Relaxed structures: Cmcm V2B3(010) on Fm-3m MgO(100)

1 cell of V2B3(010) on 1 of MgO(100), with [100] along [011]; the film is strained by −0.3% and −2.0% in the plane and +0.5% along its normal. The learned potential PET-MAD placed the film on the substrate, for up to three pairs of terminations. DFT then relaxed up to 6 Å on each side of the interface, with the rest of the substrate held and the rest of the film rigid, and the same atoms of each slab alone.

The interface (12 B, 9 Mg, 9 O and 8 V atoms), relaxed in r2SCAN+rVV10:
38
Lattice="2.9591 0 0 0 2.9591 0 0 0 50.4" pbc="T T F"
O 1.477 1.479 7.535
Mg 2.956 0 7.551
Mg 1.477 1.479 9.639
O 2.956 2.958 9.658
Mg 2.957 2.959 11.734
O 1.478 1.479 11.751
O 0 0 13.834
Mg 1.48 1.48 13.834
Mg 0 0 15.926
O 1.48 1.48 15.926
O 0 0 18.018
Mg 1.48 1.48 18.018
Mg 0.001 0 20.112
O 1.48 1.479 20.113
Mg 1.481 1.479 22.201
O 0.001 2.959 22.212
O 1.482 1.479 24.276
Mg 0.002 2.958 24.332
V 1.482 1.479 26.373
B 0.003 2.958 26.94
B 0.003 1.479 27.897
V 1.482 2.958 28.796
B 0.003 1.479 29.647
B 0.003 2.958 30.512
V 1.483 1.479 31.376
B 0.002 2.958 32.241
B 0.002 1.478 33.183
V 1.482 2.958 33.862
V 0.001 1.478 35.503
B 1.481 2.957 36.181
B 1.482 1.478 37.124
V 0.002 2.958 37.989
B 1.482 1.479 38.854
B 1.482 2.959 39.715
V 0.003 1.479 40.542
B 1.481 2.958 41.451
B 1.48 1.476 42.424
V 0 2.958 42.948

The strained slab of Cmcm V2B3(010) alone (12 B and 8 V atoms), relaxed in r2SCAN+rVV10:
20
Lattice="2.9591 0 0 0 2.9591 0 0 0 30.24" pbc="T T F"
V 1.485 1.478 6.79
B 0.005 2.958 7.395
B 0.005 1.478 8.32
V 1.485 2.958 9.225
B 0.005 1.478 10.078
B 0.005 2.958 10.944
V 1.485 1.478 11.811
B 0.005 2.957 12.676
B 0.004 1.477 13.618
V 1.484 2.957 14.296
V 0.004 1.477 15.938
B 1.483 2.957 16.616
B 1.484 1.478 17.558
V 0.004 2.958 18.423
B 1.484 1.478 19.289
B 1.484 2.958 20.15
V 0.005 1.478 20.977
B 1.483 2.958 21.886
B 1.482 1.476 22.858
V 0.002 2.957 23.383
